Relaxed crystal structures

HfWSi (P-62m), relaxed in r2SCAN:
{"group": "P-62m", "cell": {"a": 7.017, "c": 3.457}, "sites": [["Hf", "3g", 0.6026, 0, 0.5], ["W", "3f", 0.2576, 0, 0], ["Si", "2c", "1/3", "2/3", 0], ["Si", "1b", 0, 0, 0.5]]}

Hf2OsSi2 (P4/mbm), relaxed in r2SCAN:
{"group": "P4/mbm", "cell": {"a": 6.267, "c": 4.123}, "sites": [["Os", "2a", 0, 0, 0], ["Hf", "4h", 0.174, 0.674, 0.5], ["Si", "4g", 0.365, 0.865, 0]]}

Hf2ReSi2 (P4/mbm), relaxed in r2SCAN:
{"group": "P4/mbm", "cell": {"a": 6.487, "c": 3.853}, "sites": [["Re", "2a", 0, 0, 0], ["Hf", "4h", 0.1722, 0.6722, 0.5], ["Si", "4g", 0.3688, 0.8688, 0]]}

HfNbSi (Pnma), relaxed in PBEsol:
{"group": "Pnma", "cell": {"a": 6.917, "b": 3.576, "c": 8.379}, "sites": [["Hf", "4c", 0.0468, 0.25, 0.6658], ["Nb", "4c", 0.1314, 0.25, 0.0595], ["Si", "4c", 0.75, 0.25, 0.1402]]}

HfRhSi (Pnma), relaxed in PBEsol:
{"group": "Pnma", "cell": {"a": 6.454, "b": 3.883, "c": 7.373}, "sites": [["Hf", "4c", 0.0201, 0.25, 0.6847], ["Rh", "4c", 0.1488, 0.25, 0.0655], ["Si", "4c", 0.7735, 0.25, 0.1175]]}

Hf2IrSi2 (P4/mbm), relaxed in PBEsol:
{"group": "P4/mbm", "cell": {"a": 6.209, "c": 4.136}, "sites": [["Ir", "2a", 0, 0, 0], ["Hf", "4h", 0.1685, 0.6685, 0.5], ["Si", "4g", 0.3646, 0.8646, 0]]}

HfAuSi (Pnma), relaxed in PBEsol:
{"group": "Pnma", "cell": {"a": 6.588, "b": 3.99, "c": 7.626}, "sites": [["Hf", "4c", 0.0166, 0.25, 0.6818], ["Au", "4c", 0.1682, 0.25, 0.0764], ["Si", "4c", 0.7694, 0.25, 0.1115]]}
